Relaxed crystal structures

Nd(OH)2Br (P21/m), relaxed in r2SCAN:
{"group": "P2_1/m", "cell": {"a": 6.298, "b": 3.93, "c": 7.106, "beta": 112.39}, "sites": [["Nd", "2e", 0.1929, 0.25, 0.3753], ["O", "2e", 0.0683, 0.25, 0.6583], ["O", "2e", 0.6025, 0.25, 0.4244], ["H", "2e", 0.1887, 0.25, 0.7926], ["H", "2e", 0.6121, 0.25, 0.2919], ["Br", "2e", 0.7348, 0.25, 0.9412]]}

Nd(OH)2Cl (P21/m), relaxed in r2SCAN:
{"group": "P2_1/m", "cell": {"a": 6.226, "b": 3.889, "c": 6.863, "beta": 113.37}, "sites": [["Nd", "2e", 0.188, 0.25, 0.3655], ["O", "2e", 0.0754, 0.25, 0.6654], ["O", "2e", 0.6008, 0.25, 0.419], ["H", "2e", 0.202, 0.25, 0.8041], ["H", "2e", 0.6128, 0.25, 0.2831], ["Cl", "2e", 0.747, 0.25, 0.9412]]}

CsNdO2 (P63/mmc), relaxed in HSEsol:
{"group": "P6_3/mmc", "cell": {"a": 3.644, "c": 13.586}, "sites": [["Cs", "2c", "1/3", "2/3", 0.25], ["Nd", "2a", 0, 0, 0], ["O", "4f", "1/3", "2/3", 0.586]]}
